Relaxed structures from a DFT study of interstitial C at the 1/2⟨111⟩ 71° mixed dislocation in Mo (Im-3m)

They can include metastable forms and reference structures, such as a clean host or a free molecule. Learned potentials proposed many of the starting structures, and made any amorphous part.

The defect in the dipole's cell (CMo609), relaxed in PBEsol with the first 411 atoms held:
610
Lattice="37.2058 0 -0.4518 1.2365 31.0146 0.4354 0 0 8.1315" pbc="T T T"
Mo 36.503 13.11 -0.17
Mo 28.993 4.07 -0.117
Mo 36.82 4.25 -0.085
Mo 21.181 4.267 -0.144
Mo 25.13 6.333 -0.12
Mo 32.86 6.316 -0.112
Mo 17.371 6.608 -0.111
Mo 28.992 8.49 -0.117
Mo 36.648 8.634 -0.127
Mo 21.357 8.67 -0.1
Mo 32.789 10.741 -0.128
Mo 25.204 10.775 -0.101
Mo 21.506 13.174 -0.055
Mo 13.905 9.036 0.001
Mo 17.725 11.089 -0.047
Mo 14.124 13.567 0.037
Mo 17.855 15.637 0.018
Mo 10.41 11.468 0.111
Mo 10.399 15.875 0.106
Mo 6.924 9.01 0.228
Mo 6.688 13.537 0.182
Mo 2.95 15.581 0.2
Mo 22.271 30.952 0.219
Mo 3.434 6.584 0.337
Mo 3.089 11.046 0.273
Mo 3.693 2.279 0.429
Mo 7.634 4.643 0.438
Mo 38.205 30.953 0.424
Mo 7.77 0.3 0.521
Mo 15.705 0.194 0.643
Mo 11.747 2.535 0.604
Mo 19.779 2.158 0.719
Mo 15.888 4.507 0.737
Mo 11.963 6.821 0.708
Mo 35.569 2.031 0.842
Mo 31.592 4.093 0.797
Mo 23.794 4.17 0.767
Mo 27.705 6.286 0.785
Mo 35.445 6.386 0.794
Mo 19.969 6.503 0.786
Mo 31.546 8.502 0.784
Mo 23.896 8.584 0.795
Mo 16.336 8.886 0.841
Mo 27.727 10.72 0.792
Mo 35.31 10.815 0.764
Mo 20.198 10.967 0.831
Mo 23.987 13.062 0.827
Mo 16.582 13.432 0.902
Mo 20.321 15.509 0.894
Mo 5.072 28.987 0.946
Mo 9.275 9.206 1.041
Mo 12.848 11.391 0.952
Mo 9.16 13.642 1.036
Mo 12.898 15.846 0.98
Mo 16.654 17.957 0.961
Mo 9.136 18.08 1.014
Mo 5.331 20.204 1.024
Mo 12.914 20.298 0.997
Mo 16.745 22.435 0.993
Mo 9.094 22.517 1.004
Mo 5.196 24.632 0.994
Mo 12.935 24.733 1.003
Mo 16.847 26.849 1.021
Mo 9.049 26.926 0.991
Mo 12.955 29.146 1.013
Mo 5.542 11.198 1.137
Mo 5.418 15.718 1.07
Mo 20.862 28.861 1.069
Mo 6.079 6.699 1.244
Mo 1.978 8.735 1.219
Mo 1.771 13.242 1.159
Mo 2.253 4.361 1.279
Mo 2.436 0.066 1.365
Mo 6.379 2.417 1.367
Mo 10.411 0.344 1.469
Mo 10.405 4.759 1.465
Mo 18.37 0.067 1.57
Mo 22.428 2.039 1.639
Mo 14.434 2.425 1.569
Mo 26.396 4.1 1.68
Mo 34.199 4.157 1.712
Mo 18.549 4.379 1.656
Mo 30.28 6.28 1.691
Mo 22.553 6.41 1.687
Mo 14.726 6.717 1.691
Mo 26.442 8.519 1.693
Mo 34.1 8.553 1.686
Mo 18.83 8.77 1.719
Mo 30.258 10.707 1.687
Mo 22.694 10.862 1.719
Mo 15.277 11.234 1.798
Mo 19.039 13.299 1.776
Mo 19.135 17.845 1.843
Mo 11.562 9.219 1.891
Mo 11.65 13.653 1.893
Mo 7.902 15.827 1.942
Mo 15.384 15.757 1.855
Mo 11.649 18.09 1.903
Mo 15.437 20.244 1.889
Mo 7.852 20.278 1.916
Mo 19.283 22.349 1.888
Mo 3.993 22.384 1.915
Mo 11.648 22.529 1.905
Mo 7.78 24.703 1.9
Mo 15.511 24.686 1.909
Mo 3.821 26.769 1.873
Mo 19.46 26.752 1.932
Mo 11.648 26.949 1.905
Mo 7.714 29.086 1.871
Mo 15.577 29.082 1.937
Mo 7.973 11.368 1.982
Mo 4.231 13.387 2.03
Mo 4.138 17.908 1.959
Mo 0.83 6.478 2.149
Mo 4.482 8.855 2.097
Mo 0.609 10.919 2.105
Mo 1.02 2.149 2.216
Mo 4.919 4.491 2.198
Mo 8.834 6.815 2.218
Mo 5.109 0.192 2.293
Mo 9.07 2.532 2.331
Mo 13.05 0.301 2.416
Mo 17.114 2.289 2.507
Mo 13.177 4.653 2.495
Mo 36.503 13.11 2.54
Mo 28.993 4.07 2.593
Mo 36.82 4.25 2.625
Mo 21.181 4.267 2.567
Mo 25.13 6.333 2.59
Mo 32.86 6.316 2.599
Mo 17.371 6.608 2.6
Mo 28.992 8.49 2.594
Mo 36.648 8.634 2.584
Mo 21.357 8.67 2.61
Mo 32.789 10.741 2.583
Mo 25.204 10.775 2.61
Mo 13.905 9.036 2.712
Mo 17.725 11.089 2.663
Mo 21.506 13.174 2.656
Mo 14.124 13.567 2.748
Mo 17.855 15.637 2.729
Mo 2.414 28.87 2.735
Mo 10.41 11.467 2.822
Mo 10.399 15.875 2.816
Mo 6.629 18.014 2.839
Mo 14.158 18.044 2.789
Mo 17.947 20.157 2.78
Mo 10.383 20.311 2.812
Mo 6.541 22.465 2.813
Mo 14.199 22.5 2.805
Mo 18.088 24.609 2.811
Mo 10.36 24.739 2.807
Mo 6.441 26.862 2.786
Mo 14.244 26.919 2.819
Mo 10.339 29.147 2.796
Mo 6.924 9.01 2.939
Mo 6.688 13.537 2.893
Mo 2.95 15.581 2.911
Mo 18.212 28.98 2.86
Mo 22.271 30.952 2.93
Mo 3.434 6.584 3.047
Mo 3.089 11.046 2.983
Mo 3.693 2.279 3.139
Mo 7.634 4.643 3.148
Mo 38.205 30.953 3.135
Mo 7.77 0.3 3.232
Mo 11.747 2.535 3.315
Mo 15.705 0.194 3.353
Mo 19.779 2.158 3.43
Mo 15.888 4.507 3.448
Mo 11.963 6.821 3.419
Mo 31.592 4.093 3.508
Mo 23.794 4.17 3.477
Mo 27.705 6.286 3.495
Mo 35.445 6.386 3.505
Mo 19.969 6.503 3.497
Mo 31.546 8.502 3.495
Mo 23.896 8.584 3.505
Mo 27.727 10.72 3.502
Mo 35.31 10.815 3.475
Mo 20.198 10.967 3.542
Mo 23.987 13.062 3.537
Mo 35.569 2.031 3.553
Mo 16.336 8.886 3.552
Mo 16.582 13.432 3.612
Mo 20.321 15.509 3.605
Mo 12.848 11.391 3.662
Mo 9.16 13.642 3.746
Mo 12.898 15.846 3.691
Mo 16.654 17.957 3.672
Mo 9.136 18.08 3.725
Mo 5.331 20.204 3.735
Mo 12.914 20.298 3.707
Mo 16.745 22.435 3.704
Mo 9.094 22.517 3.714
Mo 5.196 24.632 3.704
Mo 12.935 24.733 3.714
Mo 16.847 26.849 3.732
Mo 9.049 26.926 3.701
Mo 5.072 28.987 3.657
Mo 12.955 29.146 3.724
Mo 9.274 9.205 3.752
Mo 5.542 11.198 3.848
Mo 5.418 15.718 3.78
Mo 20.862 28.861 3.78
Mo 1.978 8.735 3.929
Mo 1.771 13.242 3.869
Mo 2.253 4.361 3.99
Mo 6.079 6.699 3.954
Mo 2.436 0.066 4.075
Mo 6.379 2.417 4.078
Mo 10.411 0.344 4.179
Mo 10.405 4.759 4.176
Mo 18.37 0.067 4.28
Mo 22.428 2.039 4.349
Mo 14.434 2.425 4.279
Mo 26.396 4.1 4.39
Mo 34.199 4.157 4.423
Mo 18.549 4.379 4.367
Mo 30.28 6.28 4.402
Mo 22.553 6.41 4.398
Mo 14.726 6.717 4.402
Mo 26.442 8.519 4.404
Mo 34.1 8.553 4.396
Mo 18.83 8.77 4.429
Mo 30.258 10.707 4.397
Mo 22.694 10.862 4.429
Mo 15.277 11.234 4.509
Mo 19.039 13.299 4.487
Mo 11.562 9.219 4.602
Mo 11.65 13.653 4.603
Mo 15.384 15.757 4.565
Mo 19.135 17.845 4.553
Mo 11.649 18.09 4.613
Mo 15.437 20.244 4.6
Mo 7.852 20.278 4.627
Mo 19.283 22.349 4.599
Mo 3.993 22.384 4.626
Mo 11.648 22.529 4.616
Mo 7.78 24.703 4.61
Mo 15.511 24.686 4.619
Mo 3.821 26.769 4.584
Mo 19.46 26.752 4.642
Mo 11.648 26.949 4.616
Mo 7.714 29.086 4.581
Mo 15.577 29.082 4.647
Mo 7.973 11.368 4.693
Mo 4.231 13.387 4.741
Mo 7.902 15.827 4.653
Mo 4.138 17.908 4.669
Mo 4.482 8.855 4.808
Mo 0.609 10.919 4.816
Mo 1.02 2.149 4.926
Mo 4.919 4.491 4.909
Mo 0.83 6.478 4.86
Mo 8.834 6.815 4.928
Mo 5.109 0.192 5.004
Mo 9.07 2.532 5.041
Mo 13.05 0.301 5.126
Mo 17.114 2.289 5.218
Mo 13.177 4.653 5.205
Mo 28.993 4.07 5.304
Mo 36.82 4.25 5.336
Mo 21.181 4.267 5.277
Mo 25.13 6.333 5.301
Mo 32.86 6.316 5.309
Mo 17.371 6.608 5.31
Mo 28.992 8.49 5.304
Mo 36.648 8.634 5.294
Mo 21.357 8.67 5.321
Mo 32.788 10.741 5.293
Mo 25.204 10.775 5.32
Mo 36.503 13.11 5.251
Mo 13.905 9.036 5.422
Mo 17.725 11.089 5.374
Mo 21.506 13.174 5.366
Mo 17.855 15.637 5.439
Mo 2.414 28.87 5.445
Mo 10.41 11.467 5.532
Mo 14.124 13.567 5.459
Mo 10.399 15.875 5.527
Mo 14.158 18.044 5.5
Mo 17.947 20.157 5.49
Mo 10.383 20.311 5.522
Mo 6.541 22.465 5.524
Mo 14.199 22.5 5.516
Mo 18.088 24.609 5.522
Mo 10.36 24.739 5.518
Mo 6.441 26.862 5.497
Mo 14.244 26.919 5.529
Mo 10.339 29.147 5.507
Mo 6.924 9.01 5.649
Mo 6.688 13.537 5.603
Mo 2.95 15.581 5.621
Mo 6.629 18.014 5.55
Mo 18.212 28.98 5.57
Mo 22.271 30.952 5.64
Mo 3.089 11.046 5.694
Mo 3.693 2.279 5.85
Mo 3.434 6.584 5.758
Mo 38.205 30.953 5.845
Mo 7.77 0.3 5.942
Mo 7.634 4.642 5.859
Mo 11.747 2.535 6.025
Mo 15.705 0.194 6.064
Mo 19.779 2.158 6.14
Mo 11.963 6.821 6.129
Mo 31.592 4.093 6.218
Mo 23.794 4.17 6.188
Mo 15.888 4.507 6.158
Mo 27.705 6.286 6.206
Mo 35.445 6.386 6.215
Mo 19.969 6.503 6.207
Mo 31.546 8.502 6.205
Mo 23.896 8.584 6.216
Mo 27.727 10.72 6.213
Mo 35.31 10.815 6.185
Mo 23.987 13.062 6.248
Mo 35.569 2.031 6.263
Mo 16.336 8.886 6.262
Mo 20.198 10.967 6.252
Mo 16.582 13.432 6.323
Mo 20.321 15.509 6.315
Mo 12.848 11.39 6.373
Mo 12.898 15.846 6.401
Mo 16.654 17.957 6.382
Mo 9.136 18.08 6.435
Mo 5.331 20.204 6.445
Mo 12.914 20.298 6.418
Mo 16.745 22.435 6.415
Mo 9.094 22.517 6.425
Mo 5.196 24.632 6.415
Mo 12.935 24.733 6.424
Mo 16.847 26.849 6.442
Mo 9.049 26.926 6.412
Mo 5.072 28.987 6.367
Mo 12.955 29.146 6.434
Mo 9.274 9.206 6.463
Mo 9.16 13.642 6.457
Mo 5.418 15.718 6.491
Mo 20.862 28.861 6.49
Mo 1.978 8.735 6.64
Mo 5.542 11.198 6.558
Mo 1.771 13.242 6.58
Mo 2.253 4.361 6.7
Mo 6.079 6.699 6.665
Mo 2.436 0.066 6.786
Mo 6.379 2.417 6.789
Mo 10.411 0.344 6.89
Mo 10.405 4.758 6.887
Mo 18.37 0.067 6.991
Mo 14.434 2.425 6.99
Mo 22.428 2.039 7.06
Mo 26.396 4.1 7.101
Mo 34.199 4.157 7.134
Mo 18.549 4.379 7.078
Mo 30.28 6.28 7.113
Mo 22.553 6.41 7.109
Mo 14.726 6.717 7.113
Mo 26.442 8.519 7.115
Mo 34.1 8.553 7.107
Mo 18.83 8.77 7.14
Mo 30.258 10.707 7.108
Mo 22.694 10.862 7.14
Mo 15.277 11.234 7.22
Mo 19.039 13.299 7.198
Mo 11.562 9.219 7.313
Mo 11.65 13.653 7.314
Mo 15.384 15.757 7.276
Mo 19.135 17.845 7.264
Mo 11.649 18.09 7.324
Mo 15.437 20.244 7.311
Mo 7.852 20.278 7.338
Mo 19.283 22.349 7.31
Mo 3.993 22.384 7.337
Mo 11.648 22.529 7.327
Mo 7.78 24.703 7.321
Mo 15.511 24.686 7.33
Mo 3.821 26.769 7.295
Mo 11.648 26.949 7.327
Mo 7.714 29.086 7.292
Mo 7.973 11.368 7.404
Mo 7.902 15.827 7.364
Mo 4.138 17.908 7.38
Mo 19.46 26.752 7.353
Mo 15.577 29.082 7.358
Mo 4.482 8.855 7.519
Mo 0.609 10.919 7.527
Mo 4.231 13.387 7.452
Mo 1.02 2.149 7.637
Mo 4.919 4.491 7.62
Mo 0.83 6.478 7.571
Mo 8.834 6.815 7.639
Mo 5.109 0.192 7.715
Mo 13.05 0.301 7.837
Mo 9.07 2.532 7.752
Mo 17.114 2.289 7.929
Mo 13.177 4.653 7.916
Mo 14.158 18.044 8.211
Mo 17.947 20.157 8.201
Mo 10.383 20.311 8.233
Mo 6.541 22.465 8.235
Mo 14.199 22.5 8.227
Mo 18.088 24.609 8.233
Mo 10.36 24.739 8.229
Mo 6.441 26.862 8.208
Mo 14.244 26.919 8.24
Mo 2.414 28.87 8.156
Mo 10.339 29.147 8.218
Mo 6.629 18.014 8.261
Mo 18.212 28.98 8.281
Mo 32.738 15.203 -0.154
Mo 25.063 1.933 -0.147
Mo 32.929 1.942 -0.079
Mo 28.994 12.924 -0.115
Mo 25.252 15.245 -0.071
Mo 21.593 17.713 0.009
Mo 21.796 22.249 0.065
Mo 25.927 24.289 0.101
Mo 22.101 26.635 0.131
Mo 26.227 28.57 0.231
Mo 30.284 26.286 0.33
Mo 30.233 30.684 0.327
Mo 34.293 28.636 0.427
Mo 34.598 24.334 0.549
Mo 35.08 19.839 0.649
Mo 35.219 15.31 0.718
Mo 31.475 17.38 0.747
Mo 27.683 1.873 0.778
Mo 31.508 12.94 0.774
Mo 27.742 15.158 0.803
Mo 27.754 19.574 0.818
Mo 31.274 21.901 0.767
Mo 24.045 17.566 0.879
Mo 24.266 22.114 0.928
Mo 20.434 20.05 0.956
Mo 1.453 22.282 1.021
Mo 20.673 24.517 1
Mo 1.194 26.659 0.962
Mo 1.659 17.779 1.082
Mo 28.686 24.15 1.067
Mo 24.779 26.494 1.058
Mo 24.94 30.814 1.149
Mo 28.903 28.489 1.191
Mo 33.067 26.45 1.344
Mo 32.88 30.739 1.272
Mo 36.963 28.75 1.362
Mo 37.539 19.977 1.515
Mo 37.221 24.437 1.452
Mo 37.688 15.442 1.588
Mo 33.942 17.501 1.607
Mo 33.676 22.035 1.562
Mo 30.301 1.88 1.705
Mo 26.483 12.967 1.708
Mo 34.012 13.01 1.659
Mo 30.244 15.141 1.68
Mo 26.501 17.415 1.738
Mo 30.208 19.541 1.669
Mo 26.649 21.926 1.739
Mo 22.78 15.373 1.767
Mo 22.893 19.915 1.828
Mo 23.281 24.408 1.9
Mo 23.537 28.72 1.993
Mo 27.529 26.307 2.055
Mo 27.592 30.71 2.09
C 30.214 23.212 2.207
Mo 31.599 28.521 2.175
Mo 35.543 30.841 2.21
Mo 31.965 24.255 2.329
Mo 35.75 26.545 2.304
Mo 36.15 22.171 2.4
Mo 36.399 17.642 2.469
Mo 32.639 19.685 2.51
Mo 25.062 1.933 2.563
Mo 32.929 1.941 2.632
Mo 28.994 12.924 2.595
Mo 25.253 15.246 2.64
Mo 32.739 15.2 2.556
Mo 28.983 17.343 2.599
Mo 28.936 21.657 2.596
Mo 21.594 17.713 2.72
Mo 25.325 19.746 2.687
Mo 2.822 20.099 2.846
Mo 21.799 22.248 2.776
Mo 25.948 24.276 2.814
Mo 2.61 24.538 2.801
Mo 22.103 26.636 2.843
Mo 26.225 28.573 2.939
Mo 30.307 26.36 3.037
Mo 30.231 30.683 3.038
Mo 34.291 28.634 3.139
Mo 34.614 24.34 3.262
Mo 35.219 15.309 3.429
Mo 35.077 19.841 3.361
Mo 27.682 1.875 3.488
Mo 31.508 12.941 3.485
Mo 27.742 15.156 3.515
Mo 31.475 17.386 3.46
Mo 27.737 19.548 3.548
Mo 31.312 21.828 3.494
Mo 24.046 17.566 3.593
Mo 24.276 22.116 3.643
Mo 20.434 20.05 3.666
Mo 1.454 22.281 3.733
Mo 20.676 24.518 3.709
Mo 1.194 26.658 3.673
Mo 1.658 17.779 3.793
Mo 24.781 26.493 3.762
Mo 29.207 24.177 3.86
Mo 28.909 28.487 3.913
Mo 24.938 30.816 3.858
Mo 32.88 30.739 3.985
Mo 33.061 26.421 4.079
Mo 36.962 28.749 4.073
Mo 37.54 19.976 4.226
Mo 37.224 24.436 4.163
Mo 37.688 15.441 4.298
Mo 33.942 17.502 4.316
Mo 33.698 22.038 4.27
Mo 30.3 1.88 4.415
Mo 26.484 12.967 4.418
Mo 34.013 13.008 4.369
Mo 30.244 15.141 4.391
Mo 30.196 19.541 4.385
Mo 22.78 15.373 4.477
Mo 26.503 17.42 4.455
Mo 22.896 19.918 4.54
Mo 26.682 21.939 4.463
Mo 23.28 24.407 4.61
Mo 27.512 26.328 4.73
Mo 23.538 28.719 4.704
Mo 27.591 30.712 4.8
Mo 31.598 28.515 4.889
Mo 35.542 30.839 4.921
Mo 31.912 24.224 5.048
Mo 35.751 26.547 5.018
Mo 36.149 22.169 5.116
Mo 36.4 17.642 5.18
Mo 32.643 19.68 5.225
Mo 25.063 1.933 5.273
Mo 32.93 1.941 5.342
Mo 28.995 12.923 5.306
Mo 32.739 15.202 5.266
Mo 28.989 17.346 5.318
Mo 29 21.781 5.302
Mo 25.252 15.246 5.351
Mo 21.594 17.713 5.43
Mo 25.332 19.762 5.405
Mo 21.8 22.248 5.485
Mo 25.957 24.286 5.514
Mo 2.609 24.538 5.512
Mo 2.822 20.099 5.557
Mo 22.1 26.638 5.552
Mo 26.221 28.58 5.644
Mo 30.233 30.683 5.749
Mo 30.296 26.294 5.776
Mo 34.285 28.631 5.85
Mo 34.603 24.336 5.975
Mo 35.219 15.31 6.139
Mo 35.08 19.839 6.073
Mo 27.682 1.875 6.2
Mo 31.508 12.941 6.195
Mo 27.742 15.158 6.226
Mo 31.476 17.386 6.171
Mo 27.762 19.589 6.247
Mo 31.311 21.857 6.179
Mo 24.045 17.567 6.3
Mo 20.434 20.05 6.376
Mo 24.278 22.119 6.355
Mo 1.455 22.281 6.444
Mo 20.674 24.518 6.421
Mo 1.194 26.659 6.383
Mo 1.658 17.779 6.504
Mo 28.715 24.204 6.541
Mo 24.778 26.493 6.473
Mo 28.91 28.482 6.616
Mo 24.939 30.815 6.571
Mo 32.88 30.741 6.693
Mo 33.06 26.424 6.785
Mo 36.965 28.75 6.783
Mo 37.541 19.977 6.937
Mo 37.219 24.438 6.874
Mo 37.688 15.442 7.009
Mo 33.943 17.501 7.027
Mo 33.676 22.034 6.98
Mo 30.302 1.88 7.126
Mo 26.484 12.967 7.129
Mo 34.013 13.009 7.08
Mo 30.244 15.138 7.101
Mo 30.211 19.559 7.091
Mo 22.78 15.373 7.188
Mo 26.503 17.425 7.16
Mo 22.895 19.919 7.248
Mo 26.682 21.947 7.179
Mo 23.28 24.41 7.315
Mo 27.491 26.362 7.44
Mo 23.538 28.719 7.415
Mo 27.591 30.714 7.51
Mo 31.592 28.518 7.597
Mo 35.543 30.841 7.63
Mo 31.902 24.264 7.693
Mo 35.75 26.548 7.725
Mo 36.144 22.172 7.825
Mo 36.399 17.642 7.891
Mo 32.64 19.686 7.935
Mo 28.986 17.35 8.02
Mo 28.994 21.736 7.973
Mo 25.332 19.752 8.107
Mo 2.609 24.537 8.222
Mo 2.822 20.099 8.268

The defect in the perfect supercell (CMo216), relaxed in PBEsol with the first 24 atoms held:
217
Lattice="20.444 0 -0.9035 11.4997 19.9182 0 0 0 8.1315" pbc="T T T"
Mo 11.5 11.066 0
Mo 15.333 13.279 0
Mo 19.166 15.492 0
Mo 10.222 8.853 0.904
Mo 25.555 13.279 0.904
Mo 21.722 15.492 0.904
Mo 8.944 11.066 1.807
Mo 20.444 17.705 1.807
Mo 11.5 11.066 2.711
Mo 15.333 13.279 2.711
Mo 19.166 15.492 2.711
Mo 10.222 8.853 3.614
Mo 25.555 13.279 3.614
Mo 21.722 15.492 3.614
Mo 8.944 11.066 4.518
Mo 20.444 17.705 4.518
Mo 11.5 11.066 5.421
Mo 15.333 13.279 5.421
Mo 19.166 15.492 5.421
Mo 10.222 8.853 6.325
Mo 25.555 13.279 6.325
Mo 21.722 15.492 6.325
Mo 8.944 11.066 7.228
Mo 20.444 17.705 7.228
Mo 19.013 1.942 -0.226
Mo 7.666 -0.001 0
Mo 3.816 2.216 0.014
Mo 11.495 2.214 -0.005
Mo 7.669 4.426 0.005
Mo 15.331 4.427 -0.005
Mo 11.503 6.639 0
Mo 3.851 6.653 0.016
Mo 19.177 6.669 0.033
Mo 15.333 8.85 0.006
Mo 7.672 8.854 0.005
Mo 23.013 8.877 0.013
Mo 19.166 11.074 0.009
Mo 22.999 13.285 0.004
Mo 11.503 15.481 -0.009
Mo 26.826 15.481 -0.008
Mo 15.335 17.702 -0.008
Mo 22.994 17.704 -0.004
Mo 26.812 19.896 -0.023
Mo 10.217 0.001 0.902
Mo 6.386 2.213 0.909
Mo 14.044 2.211 0.895
Mo 21.669 2.243 0.904
C 19.805 3.32 0.903
Mo 2.573 4.45 0.933
Mo 10.224 4.427 0.904
Mo 17.941 4.397 0.903
Mo 6.396 6.642 0.912
Mo 14.058 6.639 0.905
Mo 21.763 6.71 0.918
Mo 17.885 8.865 0.913
Mo 6.394 11.068 0.908
Mo 14.055 11.065 0.905
Mo 21.725 11.081 0.913
Mo 10.223 13.273 0.899
Mo 17.887 13.281 0.905
Mo 14.057 15.489 0.899
Mo 10.214 17.675 0.88
Mo 17.888 17.706 0.903
Mo 25.544 17.696 0.893
Mo 29.347 19.848 0.889
Mo 14.057 19.915 0.899
Mo 5.108 0.001 1.806
Mo 8.942 2.213 1.807
Mo 16.593 2.19 1.778
Mo 5.122 4.429 1.816
Mo 12.78 4.427 1.802
Mo 8.949 6.639 1.809
Mo 16.609 6.644 1.812
Mo 5.122 8.862 1.818
Mo 12.778 8.852 1.808
Mo 20.453 8.883 1.831
Mo 16.609 11.068 1.812
Mo 24.284 11.077 1.815
Mo 12.78 13.277 1.806
Mo 20.443 13.284 1.812
Mo 8.941 15.477 1.797
Mo 16.611 15.493 1.806
Mo 24.272 15.49 1.804
Mo 12.781 17.693 1.798
Mo 28.096 17.681 1.794
Mo 24.27 19.916 1.799
Mo 20.597 4.697 2.033
Mo 19.178 2.235 2.644
Mo 7.663 0.001 2.711
Mo 3.835 2.213 2.716
Mo 11.497 2.214 2.706
Mo 7.671 4.426 2.716
Mo 15.351 4.423 2.697
Mo 11.501 6.641 2.711
Mo 3.854 6.662 2.734
Mo 7.673 8.854 2.715
Mo 15.331 8.856 2.719
Mo 23.016 8.882 2.732
Mo 19.163 11.077 2.72
Mo 7.667 13.273 2.707
Mo 23 13.284 2.715
Mo 11.5 15.484 2.701
Mo 26.825 15.481 2.699
Mo 15.333 17.708 2.705
Mo 22.994 17.704 2.706
Mo 11.489 19.889 2.678
Mo 26.815 19.905 2.695
Mo 19.152 6.704 2.755
Mo 2.544 0.014 3.602
Mo 10.218 0 3.612
Mo 6.392 2.214 3.62
Mo 14.054 2.213 3.599
Mo 10.223 4.426 3.614
Mo 17.892 4.448 3.625
Mo 6.4 6.643 3.623
Mo 14.058 6.639 3.613
Mo 17.883 8.865 3.632
Mo 6.393 11.068 3.618
Mo 14.055 11.063 3.615
Mo 21.724 11.081 3.628
Mo 10.223 13.273 3.609
Mo 17.887 13.283 3.617
Mo 14.058 15.491 3.61
Mo 10.219 17.683 3.599
Mo 17.889 17.705 3.613
Mo 25.544 17.697 3.602
Mo 29.377 19.899 3.582
Mo 2.618 4.447 3.658
Mo 21.769 6.723 3.692
Mo 5.11 0.002 4.515
Mo 1.292 2.229 4.528
Mo 8.942 2.213 4.518
Mo 16.609 2.2 4.478
Mo 5.125 4.427 4.535
Mo 12.781 4.428 4.51
Mo 8.949 6.639 4.521
Mo 16.609 6.642 4.531
Mo 5.123 8.863 4.531
Mo 12.777 8.852 4.519
Mo 20.449 8.877 4.545
Mo 16.61 11.067 4.524
Mo 24.284 11.077 4.527
Mo 12.779 13.277 4.516
Mo 20.443 13.285 4.522
Mo 8.942 15.478 4.506
Mo 16.61 15.493 4.516
Mo 24.273 15.489 4.514
Mo 12.777 17.702 4.5
Mo 28.092 17.674 4.488
Mo 24.266 19.916 4.506
Mo 31.933 19.912 4.478
Mo 20.455 4.443 4.591
Mo 19.156 2.197 5.348
Mo 7.664 0 5.422
Mo 3.836 2.213 5.433
Mo 11.498 2.213 5.415
Mo 7.668 4.427 5.427
Mo 15.33 4.427 5.41
Mo 11.502 6.64 5.421
Mo 3.852 6.655 5.447
Mo 15.333 8.848 5.429
Mo 7.672 8.854 5.426
Mo 19.164 11.078 5.432
Mo 7.666 13.274 5.417
Mo 23 13.284 5.425
Mo 11.502 15.48 5.411
Mo 26.826 15.481 5.412
Mo 15.333 17.71 5.413
Mo 22.994 17.704 5.417
Mo 26.814 19.903 5.395
Mo 23.001 4.44 5.462
Mo 19.177 6.646 5.461
Mo 23.018 8.884 5.451
Mo 29.342 19.835 6.247
Mo 10.217 0 6.322
Mo 6.385 2.212 6.332
Mo 14.041 2.213 6.308
Mo 10.224 4.427 6.324
Mo 17.874 4.411 6.315
Mo 6.399 6.642 6.336
Mo 14.056 6.638 6.327
Mo 17.889 8.856 6.342
Mo 6.393 11.069 6.329
Mo 14.056 11.065 6.326
Mo 21.724 11.079 6.337
Mo 10.223 13.273 6.32
Mo 17.887 13.281 6.327
Mo 14.056 15.491 6.318
Mo 10.217 17.68 6.298
Mo 17.889 17.706 6.323
Mo 25.543 17.695 6.312
Mo 14.057 19.916 6.311
Mo 21.733 6.659 6.357
Mo 5.108 0 7.23
Mo 1.274 2.192 7.217
Mo 8.943 2.214 7.229
Mo 16.548 2.193 7.185
Mo 5.113 4.427 7.243
Mo 12.775 4.426 7.222
Mo 8.948 6.64 7.231
Mo 16.622 6.626 7.241
Mo 5.122 8.861 7.24
Mo 12.777 8.853 7.23
Mo 20.447 8.875 7.243
Mo 16.608 11.067 7.232
Mo 24.285 11.077 7.24
Mo 12.779 13.275 7.225
Mo 20.443 13.285 7.233
Mo 8.941 15.477 7.215
Mo 16.611 15.495 7.228
Mo 24.273 15.49 7.225
Mo 12.783 17.693 7.211
Mo 28.093 17.676 7.207
Mo 24.266 19.915 7.219
Mo 20.432 4.405 7.295
Mo 7.666 13.274 8.128
Mo 11.514 19.854 8.087
